Relaxed crystal structures

Hf9Mo4S (P63/mmc), relaxed in r2SCAN:
{"group": "P6_3/mmc", "cell": {"a": 8.665, "c": 8.5}, "sites": [["Hf", "6h", 0.543, 0.086, 0.25], ["Hf", "12k", 0.1969, 0.3938, 0.0495], ["Mo", "2a", 0, 0, 0], ["Mo", "6h", 0.8897, 0.7794, 0.25], ["S", "2c", "1/3", "2/3", 0.25]]}

Rb2MoS4 (Pnma), relaxed in r2SCAN:
{"group": "Pnma", "cell": {"a": 9.753, "b": 7.059, "c": 12.533}, "sites": [["Rb", "4c", 0.0396, 0.25, 0.1676], ["Rb", "4c", 0.3426, 0.25, 0.8923], ["Mo", "4c", 0.2529, 0.25, 0.5728], ["S", "4c", 0.2138, 0.25, 0.4009], ["S", "4c", 0.4743, 0.25, 0.6062], ["S", "8d", 0.1582, 0.5005, 0.6433]]}

Rb2MoS4 (Pnma), relaxed in r2SCANh:
{"group": "Pnma", "cell": {"a": 9.753, "b": 7.053, "c": 12.524}, "sites": [["Rb", "4c", 0.04, 0.25, 0.1675], ["Rb", "4c", 0.3424, 0.25, 0.8922], ["Mo", "4c", 0.2527, 0.25, 0.5726], ["S", "4c", 0.2143, 0.25, 0.401], ["S", "4c", 0.4732, 0.25, 0.6062], ["S", "8d", 0.1582, 0.4999, 0.6427]]}

LiMoS2 (P-1), relaxed in r2SCAN:
{"group": "P-1", "cell": {"a": 6.261, "b": 6.646, "c": 6.774, "alpha": 61.05, "beta": 89.86, "gamma": 89.76}, "sites": [["Li", "2i", 0.0093, 0.4816, 0.2904], ["Li", "2i", 0.0209, 0.9903, 0.2596], ["Mo", "2i", 0.4965, 0.942, 0.808], ["Mo", "2i", 0.4999, 0.508, 0.7911], ["S", "2i", 0.2272, 0.6558, 0.931], ["S", "2i", 0.2545, 0.1817, 0.8958], ["S", "2i", 0.2804, 0.1535, 0.4294], ["S", "2i", 0.3, 0.678, 0.4091]]}

MgMo3S4 (P-1), relaxed in r2SCAN:
{"group": "P-1", "cell": {"a": 6.691, "b": 6.627, "c": 6.571, "alpha": 98.09, "beta": 90.94, "gamma": 100.07}, "sites": [["Mg", "2i", 0.1026, 0.291, -0.0169], ["Mo", "2i", 0.2359, 0.0313, 0.4164], ["Mo", "2i", 0.3962, 0.7282, 0.5411], ["Mo", "2i", 0.4562, 0.0957, 0.7694], ["S", "2i", 0.1128, 0.8767, 0.7312], ["S", "2i", 0.2101, 0.673, 0.2027], ["S", "2i", 0.2894, 0.3616, 0.636], ["S", "2i", 0.402, 0.2061, 0.1441]]}

Cs2MoS4 (Pnma), relaxed in r2SCAN:
{"group": "Pnma", "cell": {"a": 10.187, "b": 7.295, "c": 12.931}, "sites": [["Cs", "4c", 0.0353, 0.25, 0.1703], ["Cs", "4c", 0.3436, 0.25, 0.8971], ["Mo", "4c", 0.2529, 0.25, 0.5776], ["S", "4c", 0.2103, 0.25, 0.4117], ["S", "4c", 0.4657, 0.25, 0.6046], ["S", "8d", 0.1657, 0.0062, 0.6476]]}
